Relaxed structures from a DFT study of interstitial H near the interface of SiO2 on the polar faces of 4H-SiC

They can include metastable forms and reference structures, such as a clean host or a free molecule. Learned potentials proposed many of the starting structures, and made any amorphous part.

A periodic cell (C91H9O63Si120, charge -1), relaxed in r2SCAN:
283
Lattice="11.0972 0 0 -0.4268 11.089 0 -0.8096 0.6209 25.9901" pbc="T T T"
C 4.061 4.634 0.498
C 4.931 1.633 0.637
C 3.171 7.623 0.618
C 7.96 1.039 0.724
C 1.885 2.38 0.748
C 0.972 5.3 0.719
C 6.158 6.861 0.69
C 8.275 9.024 0.692
C 2.316 10.558 0.747
C 10.849 0.109 0.753
C 10.012 3.05 0.774
C 7.033 3.889 0.766
C 9.182 6.064 0.808
C 0.181 8.286 0.791
C 5.303 9.814 0.772
Si 3.624 2.896 1.23
Si 2.753 5.852 1.167
Si 6.596 2.173 1.34
Si 5.739 5.128 1.29
Si 7.853 7.319 1.349
Si 4.878 8.083 1.328
Si 1.894 8.815 1.335
Si 7.032 10.318 1.266
Si 1.458 0.66 1.373
Si 0.605 3.577 1.376
Si 8.737 4.315 1.387
Si -0.226 6.582 1.431
Si 9.982 9.496 1.371
Si 4.033 11.04 1.356
Si 9.63 1.363 1.488
C 2.749 5.843 3.115
C 1.466 0.666 3.248
C 6.594 2.149 3.22
C 3.619 2.898 3.152
C 0.616 3.608 3.248
C 5.729 5.11 3.185
C 7.875 7.317 3.227
C 4.878 8.069 3.207
C 1.903 8.802 3.217
C 9.998 9.518 3.248
C 7.034 10.309 3.181
C 4.034 11.033 3.23
C 9.599 1.386 3.319
C 8.735 4.353 3.256
C -0.222 6.569 3.281
Si 5.312 3.384 3.836
Si 2.336 4.126 3.816
Si 4.448 6.338 3.821
Si 6.59 8.569 3.834
Si 6.172 0.428 3.855
Si 3.183 1.177 3.854
Si 0.207 1.896 3.915
Si 8.295 2.629 3.891
Si 10.445 4.84 3.893
Si 7.438 5.591 3.854
Si 1.496 7.072 3.851
Si 9.582 7.802 3.887
Si 3.604 9.302 3.859
Si 0.618 10.022 3.874
Si 8.726 10.749 3.895
C 6.174 0.416 5.738
C 5.317 3.381 5.726
C 2.336 4.13 5.716
C 7.443 5.594 5.742
C 4.454 6.34 5.722
C 1.492 7.077 5.744
C 6.59 8.563 5.731
C 3.605 9.296 5.743
C 3.183 1.172 5.75
C 0.194 1.9 5.78
C 8.291 2.629 5.768
C 10.443 4.846 5.769
C 9.584 7.804 5.766
C 0.62 10.024 5.759
C 8.725 10.753 5.773
Si 1.469 0.665 6.393
Si 9.576 1.397 6.39
Si 6.575 2.134 6.395
Si 3.614 2.906 6.371
Si 0.644 3.623 6.398
Si 8.728 4.356 6.379
Si 5.73 5.106 6.362
Si 2.759 5.844 6.383
Si -0.215 6.575 6.377
Si 7.865 7.325 6.365
Si 4.882 8.064 6.371
Si 1.908 8.804 6.404
Si 10.012 9.53 6.399
Si 7.015 10.278 6.396
Si 4.044 11.017 6.378
C 1.427 0.656 8.249
C 3.623 2.95 8.229
C 5.734 5.115 8.244
C 7.863 7.331 8.239
C 4.07 10.98 8.238
C 9.562 1.393 8.261
C 6.545 2.117 8.272
C 0.663 3.609 8.271
C 8.729 4.353 8.254
C 2.756 5.857 8.28
C -0.21 6.581 8.251
C 4.89 8.055 8.265
C 1.912 8.826 8.289
C 10.008 9.528 8.282
C 7.022 10.276 8.286
Si 6.981 3.839 8.84
Si 9.164 6.11 8.829
Si 7.851 0.928 8.914
Si 10.055 3.104 8.852
Si 4.034 4.623 8.904
Si 1.055 5.331 8.909
Si 6.166 6.827 8.889
Si 3.178 7.584 8.915
Si 0.212 8.309 8.902
Si 8.299 9.045 8.904
Si 5.314 9.778 8.909
Si 2.353 10.619 8.94
Si -0.676 11.265 8.898
Si 4.757 1.622 8.969
Si 1.991 2.329 8.951
H 3.192 1.184 9.537
C 10.047 3.098 10.72
C 6.984 3.85 10.697
C 9.16 6.119 10.682
C 7.877 0.923 10.833
C 4.036 4.612 10.825
C 1.048 5.347 10.827
C 6.165 6.829 10.791
C 3.19 7.567 10.829
C 0.191 8.296 10.799
C 8.295 9.045 10.803
C 5.309 9.783 10.826
C 2.321 10.508 10.836
C -0.67 11.275 10.801
C 4.896 1.657 10.908
C 1.893 2.424 10.867
Si 8.729 4.354 11.111
Si 1.472 0.677 11.425
Si 5.767 5.091 11.393
Si -0.259 6.564 11.401
Si 7.88 7.3 11.393
Si 1.893 8.795 11.434
Si 10.014 9.546 11.401
Si 7.017 10.281 11.441
Si 9.586 1.426 11.452
Si 6.609 2.166 11.465
Si 3.599 2.902 11.515
Si 0.597 3.628 11.47
Si 2.763 5.843 11.457
Si 4.899 8.062 11.464
Si 4.019 11 11.492
C 8.736 4.341 12.839
C 1.471 0.677 13.29
C 5.811 5.081 13.283
C -0.289 6.536 13.31
C 7.897 7.273 13.296
C 1.873 8.791 13.317
C 10.013 9.56 13.278
C 7.018 10.28 13.338
C 9.582 1.455 13.444
C 6.624 2.179 13.409
C 0.558 3.632 13.435
C 2.779 5.858 13.373
C 4.915 8.054 13.417
C 4.019 10.978 13.422
C 3.582 2.924 13.487
Si 7.632 5.44 13.81
Si 8.355 2.882 13.898
Si 10.191 4.798 13.868
Si 4.549 6.298 13.932
Si 1.416 7.069 13.912
Si 9.593 7.817 13.858
Si 0.615 10.044 13.903
Si 8.727 10.781 13.938
Si 6.168 0.428 13.975
Si 3.162 1.147 13.976
Si 0.221 1.877 14.008
Si 5.347 3.412 13.978
Si 6.658 8.528 13.972
Si 3.553 9.216 14.043
Si 2.245 4.195 14.056
C 8.716 4.415 15.165
H 1.253 7.131 15.361
O 9.534 7.95 15.494
O 6.058 0.425 15.598
O 2.957 1.027 15.614
O 5.511 3.626 15.616
O 4.782 6.165 15.57
O 6.983 8.567 15.612
O 0.666 10.21 15.556
O 8.729 10.526 15.577
O 0.423 1.661 15.677
O 1.999 4.48 15.681
O 3.329 8.943 15.669
Si 8.482 9.013 16.138
Si 1.529 0.546 16.233
H 8.695 4.461 16.251
Si 5.184 4.918 16.533
H 10.395 1.738 17.094
Si 2.401 5.133 17.112
O 2.441 6.75 17.124
Si 3.08 8.245 17.122
Si 6.217 0.748 17.152
O 7.44 1.79 17.325
O 3.883 4.574 17.436
O 6.275 5.288 17.667
O 8.749 8.966 17.71
O 4.88 1.456 17.756
O 4.543 8.176 17.8
O 1.224 11.509 17.839
O 6.077 10.412 17.888
O 10.01 1.532 17.959
O 2.096 9.107 18.083
O 1.5 4.58 18.342
Si 8.601 2.156 18.386
O 8.721 3.778 18.525
Si 5.576 9.068 18.647
O 8.949 6.487 18.705
Si 8.389 7.993 18.943
Si 1.479 10.33 18.947
O 6.777 8.069 19.061
Si 4.557 2.216 19.154
O 2.994 2.601 19.297
Si 5.882 5.042 19.259
O 5.492 3.484 19.425
Si 8.7 5.082 19.488
Si 1.883 3.704 19.663
H 4.832 5.934 19.74
O 0.064 10.02 19.654
O 8.153 1.457 19.779
O 4.845 9.55 19.993
O 7.227 5.235 20.144
O 0.527 2.997 20.206
O 2.502 10.675 20.181
O 4.972 1.163 20.3
O 9.047 8.592 20.28
O 9.802 4.875 20.646
Si 4.056 10.766 20.68
Si 10.09 9.698 20.819
O 2.433 4.654 20.887
Si 8.664 1.171 21.279
Si -0.519 3.607 21.299
O 9.251 10.993 21.31
O 9.517 2.482 21.728
O 1.047 6.704 21.751
O -0.232 9.033 22.077
O 7.347 0.935 22.21
Si 1.649 5.255 22.18
O 4.518 10.669 22.231
O 0.407 4.225 22.5
Si 0.192 7.642 22.758
Si 5.621 11.527 23.072
O 9.961 6.8 23.198
O 2.53 5.522 23.51
O 5.219 1.578 23.828
O 1.142 7.918 24.044
O 8.836 4.459 24.088
O 4.096 3.702 24.212
O 9.768 2.033 24.31
O 5.079 5.99 24.302
O 3.936 8.181 24.259
O 6.675 8.249 24.267
O 2.385 10.114 24.323
O 8.707 10.378 24.323
O 6.161 10.655 24.305
O -0.001 11.237 24.322
O 2.621 1.58 24.354
Si 9.588 5.878 24.468
Si 3.677 5.179 24.609
Si 4.07 2.208 24.748
Si 5.321 7.513 24.816
Si 2.443 8.561 24.764
Si 7.316 9.67 24.834
Si 1.498 11.318 24.898
Si 9.633 11.626 24.883
Si 8.8 3.122 25.04
O 7.447 2.139 25.313
O -0.093 5.67 25.276
O 8.541 6.76 25.346
H 0.994 3.012 25.643
H 6.258 4.5 25.662
H -0.65 8.858 25.686
H 4.461 10.444 25.67

A periodic cell (C91H9O63Si120, charge +1), relaxed in r2SCAN:
283
Lattice="11.0972 0 0 -0.4268 11.089 0 -0.8096 0.6209 25.9901" pbc="T T T"
C 4.063 4.635 0.495
C 4.932 1.635 0.635
C 3.172 7.626 0.615
C 7.962 1.04 0.724
C 1.887 2.382 0.746
C 0.972 5.301 0.713
C 6.16 6.864 0.687
C 8.278 9.027 0.691
C 2.319 10.561 0.745
C 10.852 0.111 0.751
C 10.014 3.05 0.772
C 7.035 3.889 0.764
C 9.184 6.066 0.802
C 0.185 8.29 0.791
C 5.305 9.817 0.771
Si 2.755 5.854 1.149
Si 3.627 2.898 1.215
Si 6.597 2.174 1.33
Si 5.741 5.131 1.274
Si 7.855 7.322 1.335
Si 4.879 8.086 1.315
Si 1.898 8.82 1.325
Si 7.035 10.321 1.254
Si 4.035 11.043 1.345
Si 1.46 0.661 1.362
Si 0.605 3.578 1.365
Si 8.74 4.316 1.373
Si -0.225 6.585 1.418
Si 9.984 9.5 1.362
Si 9.635 1.364 1.48
C 2.751 5.845 3.112
C 1.469 0.669 3.248
C 6.597 2.15 3.223
C 3.621 2.898 3.15
C 0.62 3.609 3.249
C 5.733 5.113 3.182
C 7.878 7.322 3.223
C 4.88 8.075 3.204
C 1.907 8.808 3.22
C 10.002 9.522 3.25
C 7.036 10.312 3.181
C 4.037 11.036 3.229
C 9.604 1.388 3.32
C 8.739 4.355 3.251
C -0.221 6.572 3.276
Si 6.173 0.428 3.846
Si 3.185 1.176 3.835
Si 5.314 3.386 3.817
Si 2.34 4.126 3.796
Si 7.446 5.597 3.831
Si 4.451 6.345 3.797
Si 1.496 7.077 3.828
Si 6.594 8.573 3.822
Si 3.608 9.308 3.85
Si 0.211 1.896 3.906
Si 8.301 2.632 3.875
Si 10.448 4.844 3.876
Si 9.584 7.806 3.874
Si 0.62 10.028 3.867
Si 8.728 10.751 3.886
C 6.171 0.418 5.747
C 3.184 1.168 5.747
C 5.318 3.382 5.727
C 2.343 4.128 5.718
C 7.457 5.6 5.729
C 4.458 6.348 5.711
C 1.488 7.083 5.732
C 6.592 8.567 5.729
C 0.203 1.899 5.789
C 8.299 2.632 5.763
C 10.448 4.851 5.763
C 9.588 7.81 5.764
C 3.609 9.306 5.753
C 0.623 10.033 5.77
C 8.726 10.756 5.773
Si 3.612 2.884 6.337
Si 5.75 5.118 6.304
Si 2.754 5.859 6.33
Si 1.481 0.67 6.396
Si 9.581 1.395 6.38
Si 6.59 2.135 6.366
Si 0.64 3.628 6.372
Si 8.735 4.36 6.362
Si -0.217 6.581 6.363
Si 7.87 7.334 6.353
Si 4.888 8.074 6.359
Si 1.909 8.805 6.382
Si 10.012 9.535 6.393
Si 7.018 10.28 6.388
Si 4.04 11.027 6.383
C 8.736 4.36 8.246
C 5.766 5.128 8.214
C -0.207 6.584 8.246
C 7.868 7.337 8.235
C 1.484 0.676 8.295
C 9.579 1.394 8.258
C 6.582 2.128 8.259
C 3.619 2.892 8.262
C 0.649 3.63 8.262
C 2.754 5.864 8.255
C 4.887 8.07 8.264
C 1.908 8.801 8.281
C 10.014 9.539 8.283
C 7.015 10.283 8.286
C 4.034 11.031 8.29
Si 4.065 4.649 8.618
Si 7.011 3.847 8.834
Si 9.165 6.117 8.83
Si 7.878 0.917 8.919
Si 4.889 1.656 8.948
Si 1.906 2.402 8.931
Si 10.041 3.106 8.855
Si 1.046 5.347 8.914
Si 6.173 6.855 8.888
Si 3.192 7.583 8.923
Si 0.198 8.305 8.906
Si 8.299 9.051 8.906
Si 5.311 9.792 8.926
Si 2.332 10.526 8.923
Si -0.663 11.269 8.914
H 3.523 4.088 10.127
C 10.051 3.093 10.719
C 6.981 3.841 10.686
C 9.156 6.118 10.681
C 7.874 0.921 10.833
C 1.046 5.343 10.83
C 6.154 6.818 10.785
C 3.185 7.563 10.834
C 0.187 8.295 10.799
C 8.288 9.042 10.803
C 5.305 9.78 10.832
C 2.323 10.522 10.814
C -0.672 11.273 10.809
C 4.872 1.653 10.891
C 1.916 2.409 10.856
C 3.995 4.591 10.994
Si 8.734 4.353 11.115
Si 1.465 0.665 11.432
Si 5.795 5.082 11.399
Si -0.269 6.565 11.414
Si 7.876 7.297 11.401
Si 1.885 8.801 11.438
Si 10.006 9.54 11.411
Si 9.583 1.423 11.469
Si 6.606 2.157 11.472
Si 0.598 3.619 11.48
Si 2.714 5.877 11.525
Si 4.895 8.057 11.48
Si 7.016 10.276 11.455
Si 4.017 10.986 11.499
Si 3.585 2.822 11.643
C 8.727 4.333 12.839
C 1.471 0.67 13.289
C 5.794 5.07 13.276
C -0.298 6.532 13.316
C 7.886 7.266 13.296
C 1.866 8.793 13.313
C 10.004 9.554 13.279
C 7.012 10.275 13.341
C 9.578 1.449 13.447
C 6.613 2.171 13.402
C 0.555 3.622 13.431
C 2.762 5.864 13.414
C 4.91 8.049 13.418
C 4.013 10.971 13.419
C 3.571 2.896 13.551
Si 7.625 5.434 13.816
Si 8.349 2.874 13.904
Si 10.182 4.792 13.873
Si 1.396 7.081 13.943
Si 9.58 7.813 13.869
Si 0.601 10.039 13.912
Si 6.163 0.419 13.988
Si 3.153 1.114 14.02
Si 0.218 1.867 14.019
Si 5.351 3.404 14.007
Si 4.546 6.298 13.952
Si 6.653 8.524 13.984
Si 8.719 10.773 13.951
Si 2.223 4.193 14.095
Si 3.547 9.207 14.055
C 8.704 4.406 15.166
H 1.214 7.168 15.386
O 9.521 7.944 15.497
O 6.044 0.431 15.599
O 2.949 0.975 15.641
O 5.534 3.634 15.627
O 4.802 6.162 15.573
O 6.976 8.562 15.614
O 0.639 10.201 15.557
O 8.722 10.517 15.581
O 0.431 1.658 15.675
O 1.957 4.478 15.7
O 3.316 8.93 15.666
Si 8.473 9.008 16.159
Si 1.508 0.526 16.262
H 8.681 4.448 16.252
Si 5.187 4.919 16.557
H 10.406 1.785 17.129
Si 2.386 5.13 17.135
O 2.437 6.745 17.109
Si 3.075 8.241 17.136
Si 6.218 0.743 17.166
O 7.447 1.778 17.315
O 3.869 4.56 17.418
O 6.267 5.293 17.688
O 8.745 8.959 17.723
O 4.882 1.452 17.762
O 4.541 8.171 17.794
O 6.077 10.397 17.876
O 1.199 11.498 17.858
O 10.008 1.531 17.972
O 2.088 9.108 18.081
Si 8.595 2.155 18.394
O 1.492 4.58 18.361
O 8.71 3.778 18.516
O 8.943 6.481 18.706
Si 5.572 9.06 18.652
Si 8.382 7.983 18.96
Si 1.467 10.316 18.968
O 6.77 8.058 19.062
Si 4.554 2.21 19.164
O 2.991 2.596 19.29
Si 5.883 5.037 19.288
O 5.489 3.479 19.426
Si 8.702 5.075 19.492
Si 1.88 3.692 19.679
O 0.049 9.997 19.657
O 8.139 1.454 19.781
H 4.828 5.926 19.764
O 4.834 9.548 19.987
O 0.528 2.98 20.219
O 7.233 5.227 20.16
O 2.49 10.664 20.194
O 4.961 1.155 20.309
O 9.033 8.582 20.297
O 9.811 4.866 20.64
Si 4.047 10.757 20.688
Si 10.078 9.691 20.829
O 2.435 4.643 20.898
Si 8.657 1.169 21.28
Si -0.52 3.599 21.305
O 9.244 10.991 21.311
O 9.507 2.48 21.731
O 1.051 6.704 21.752
O -0.236 9.036 22.087
O 7.343 0.928 22.215
Si 1.644 5.252 22.183
O 4.515 10.655 22.236
O 0.401 4.225 22.507
Si 0.192 7.642 22.755
Si 5.618 11.518 23.069
O 9.963 6.799 23.195
O 2.525 5.522 23.515
O 5.219 1.57 23.83
O 1.139 7.918 24.048
O 8.827 4.463 24.091
O 4.108 3.704 24.214
O 9.771 2.035 24.31
O 5.085 5.99 24.305
O 3.938 8.182 24.259
O 6.682 8.246 24.268
O 2.392 10.119 24.324
O 8.71 10.377 24.323
O 6.158 10.654 24.312
O 0 11.235 24.323
O 2.617 1.589 24.358
Si 9.589 5.878 24.459
Si 3.681 5.18 24.597
Si 4.072 2.208 24.738
Si 5.324 7.515 24.805
Si 2.443 8.562 24.752
Si 7.319 9.671 24.825
Si 1.5 11.32 24.889
Si 9.634 11.627 24.873
Si 8.798 3.123 25.032
O 7.448 2.139 25.317
O -0.095 5.66 25.276
O 8.551 6.768 25.346
H 0.995 3.014 25.64
H 6.258 4.498 25.659
H -0.645 8.864 25.686
H 4.464 10.449 25.668

A periodic cell (C91H9O63Si120, charge +1), relaxed in r2SCAN:
283
Lattice="11.0972 0 0 -0.4268 11.089 0 -0.8096 0.6209 25.9901" pbc="T T T"
C 4.058 4.631 0.497
C 4.927 1.631 0.638
C 3.168 7.62 0.618
C 7.957 1.036 0.726
C 1.882 2.378 0.749
C 0.968 5.297 0.716
C 6.155 6.859 0.691
C 8.273 9.022 0.693
C 2.314 10.555 0.747
C 10.847 0.107 0.752
C 10.009 3.046 0.775
C 7.029 3.885 0.768
C 9.179 6.062 0.804
C 0.179 8.284 0.792
C 5.299 9.811 0.774
Si 3.622 2.895 1.22
Si 2.751 5.848 1.155
Si 6.591 2.17 1.335
Si 5.735 5.126 1.281
Si 7.85 7.316 1.339
Si 4.874 8.08 1.319
Si 1.892 8.813 1.327
Si 7.03 10.316 1.255
Si 4.029 11.038 1.347
Si 1.455 0.656 1.363
Si 0.601 3.575 1.368
Si 8.734 4.312 1.377
Si -0.229 6.58 1.421
Si 9.979 9.495 1.362
Si 9.629 1.36 1.481
C 2.748 5.837 3.116
C 1.464 0.664 3.249
C 6.59 2.146 3.227
C 3.616 2.894 3.154
C 5.725 5.107 3.188
C 7.872 7.314 3.227
C 4.875 8.066 3.208
C 1.901 8.799 3.221
C 9.995 9.516 3.249
C 7.03 10.307 3.182
C 4.031 11.031 3.232
C 9.597 1.383 3.32
C 0.615 3.605 3.252
C 8.731 4.351 3.254
C -0.226 6.567 3.278
Si 6.168 0.424 3.846
Si 3.18 1.175 3.84
Si 5.306 3.382 3.83
Si 2.337 4.12 3.807
Si 7.434 5.59 3.843
Si 4.445 6.336 3.81
Si 1.493 7.064 3.833
Si 6.589 8.566 3.823
Si 3.604 9.301 3.847
Si 0.205 1.892 3.904
Si 8.294 2.628 3.877
Si 10.441 4.839 3.878
Si 9.578 7.799 3.875
Si 0.614 10.021 3.861
Si 8.721 10.746 3.885
C 6.166 0.413 5.748
C 5.309 3.376 5.739
C 2.34 4.119 5.728
C 7.438 5.592 5.741
C 4.451 6.339 5.723
C 1.489 7.062 5.735
C 6.587 8.562 5.73
C 3.604 9.297 5.749
C 3.179 1.168 5.752
C 0.193 1.896 5.784
C 8.292 2.628 5.765
C 10.438 4.845 5.764
C 9.581 7.803 5.764
C 0.616 10.024 5.763
C 8.719 10.752 5.773
Si 1.471 0.667 6.377
Si 9.573 1.393 6.376
Si 6.582 2.135 6.367
Si 3.61 2.889 6.375
Si 0.635 3.626 6.37
Si 8.723 4.358 6.365
Si 5.727 5.107 6.353
Si 2.761 5.838 6.37
Si -0.221 6.573 6.36
Si 7.861 7.323 6.354
Si 4.884 8.062 6.358
Si 1.901 8.785 6.355
Si 10.004 9.528 6.386
Si 7.011 10.274 6.386
Si 4.034 11.021 6.368
C 8.728 4.357 8.249
C 5.725 5.109 8.244
C -0.216 6.578 8.244
C 7.86 7.332 8.237
C 1.465 0.667 8.28
C 9.571 1.393 8.256
C 6.579 2.125 8.26
C 3.611 2.881 8.288
C 0.64 3.626 8.257
C 2.758 5.837 8.277
C 4.886 8.063 8.264
C 1.897 8.771 8.257
C 10.006 9.535 8.28
C 7.009 10.28 8.289
C 4.021 11.011 8.285
Si 6.992 3.859 8.839
Si 9.159 6.114 8.826
Si 2.296 10.489 8.807
Si 7.872 0.918 8.915
Si 4.886 1.652 8.927
Si 1.904 2.404 8.918
Si 10.034 3.109 8.851
Si 4.034 4.606 8.916
Si 1.051 5.346 8.907
Si 6.165 6.828 8.887
Si 3.194 7.556 8.904
Si 0.187 8.296 8.89
Si 8.292 9.044 8.902
Si 5.306 9.78 8.916
Si -0.678 11.267 8.902
H 3.299 0.385 10.432
C 10.05 3.103 10.717
C 6.987 3.853 10.695
C 9.17 6.131 10.68
C 7.875 0.928 10.832
C 1.903 2.414 10.836
C 4.039 4.611 10.83
C 1.055 5.353 10.823
C 6.171 6.829 10.791
C 3.205 7.579 10.818
C 0.216 8.324 10.789
C 8.302 9.046 10.803
C 5.323 9.775 10.837
C 2.304 10.587 10.78
C -0.69 11.283 10.803
C 4.881 1.641 10.887
Si 8.736 4.365 11.114
Si 1.398 0.718 11.447
Si 5.774 5.095 11.402
Si -0.25 6.572 11.407
Si 7.887 7.302 11.401
Si 1.918 8.778 11.427
Si 10.014 9.55 11.41
Si 9.575 1.441 11.467
Si 6.618 2.176 11.467
Si 3.597 2.911 11.523
Si 0.599 3.637 11.467
Si 2.766 5.845 11.464
Si 4.915 8.05 11.48
Si 7.043 10.283 11.457
Si 4.152 10.993 11.588
C 8.742 4.35 12.839
C 1.474 0.69 13.285
C 5.819 5.087 13.283
C -0.278 6.549 13.308
C 7.905 7.279 13.298
C 1.894 8.826 13.286
C 10.022 9.567 13.277
C 7.028 10.287 13.345
C 9.585 1.463 13.447
C 6.625 2.186 13.402
C 0.566 3.637 13.421
C 2.787 5.871 13.369
C 4.926 8.059 13.421
C 4.031 10.986 13.449
C 3.584 2.931 13.479
Si 7.64 5.447 13.818
Si 8.361 2.894 13.905
Si 10.198 4.806 13.869
Si 4.56 6.302 13.944
Si 1.427 7.088 13.902
Si 9.599 7.824 13.868
Si 0.617 10.057 13.904
Si 6.197 0.443 14.006
Si 3.161 1.166 13.988
Si 0.222 1.891 14.021
Si 5.352 3.423 13.986
Si 6.671 8.531 13.986
Si 8.737 10.786 13.954
Si 2.244 4.21 14.062
Si 3.568 9.212 14.064
C 8.724 4.421 15.168
H 1.275 7.199 15.346
O 9.543 7.958 15.497
O 0.677 10.221 15.545
O 6.064 0.438 15.611
O 2.957 1.033 15.612
O 5.513 3.632 15.614
O 4.793 6.168 15.57
O 6.993 8.573 15.615
O 8.742 10.527 15.582
O 0.435 1.671 15.674
O 1.982 4.497 15.672
O 3.32 8.941 15.667
Si 1.531 0.552 16.25
Si 8.491 9.017 16.16
H 8.705 4.461 16.254
Si 5.183 4.92 16.548
H 10.411 1.786 17.136
Si 2.389 5.137 17.12
O 2.433 6.754 17.104
Si 3.076 8.247 17.139
Si 6.226 0.752 17.179
O 7.451 1.792 17.325
O 3.87 4.571 17.419
O 6.272 5.288 17.674
O 8.756 8.966 17.723
O 4.883 1.457 17.764
O 4.544 8.18 17.792
O 1.223 11.51 17.845
O 6.085 10.405 17.884
O 10.011 1.527 17.977
O 2.089 9.114 18.08
O 1.489 4.579 18.338
Si 8.603 2.161 18.403
O 8.725 3.784 18.519
O 8.95 6.488 18.706
Si 5.576 9.066 18.654
Si 8.389 7.99 18.96
Si 1.472 10.329 18.963
O 6.776 8.065 19.058
Si 4.552 2.218 19.165
O 2.988 2.604 19.285
Si 5.885 5.043 19.275
O 5.487 3.487 19.423
Si 8.707 5.083 19.493
Si 1.876 3.702 19.667
H 4.832 5.937 19.745
O 0.052 10.019 19.652
O 8.143 1.46 19.786
O 4.836 9.553 19.988
O 7.233 5.233 20.149
O 0.524 2.993 20.207
O 2.495 10.672 20.189
O 4.962 1.163 20.309
O 9.04 8.593 20.294
O 9.809 4.876 20.647
Si 4.05 10.765 20.689
Si 10.085 9.701 20.829
O 2.431 4.657 20.882
Si 8.66 1.174 21.287
Si -0.519 3.607 21.304
O 9.249 10.998 21.315
O 9.511 2.487 21.732
O 1.048 6.708 21.749
O -0.23 9.039 22.082
O 7.345 0.933 22.219
Si 1.647 5.258 22.177
O 4.517 10.661 22.236
O 0.409 4.226 22.503
Si 0.19 7.644 22.755
Si 5.619 11.522 23.074
O 9.96 6.801 23.196
O 2.53 5.526 23.507
O 5.218 1.571 23.834
O 1.135 7.916 24.049
O 8.828 4.46 24.092
O 4.096 3.699 24.214
O 9.764 2.03 24.31
O 5.083 5.984 24.307
O 3.934 8.176 24.261
O 6.677 8.243 24.27
O 2.388 10.113 24.326
O 8.706 10.371 24.325
O 6.157 10.652 24.313
O -0.004 11.232 24.324
O 2.614 1.582 24.359
Si 9.587 5.878 24.461
Si 3.677 5.177 24.598
Si 4.067 2.204 24.742
Si 5.321 7.509 24.81
Si 2.44 8.557 24.756
Si 7.315 9.666 24.828
Si 1.496 11.315 24.891
Si 9.629 11.623 24.875
Si 8.795 3.121 25.034
O 7.443 2.138 25.319
O -0.097 5.659 25.277
O 8.547 6.764 25.347
H 0.991 3.011 25.643
H 6.251 4.494 25.664
H -0.65 8.858 25.687
H 4.457 10.442 25.671
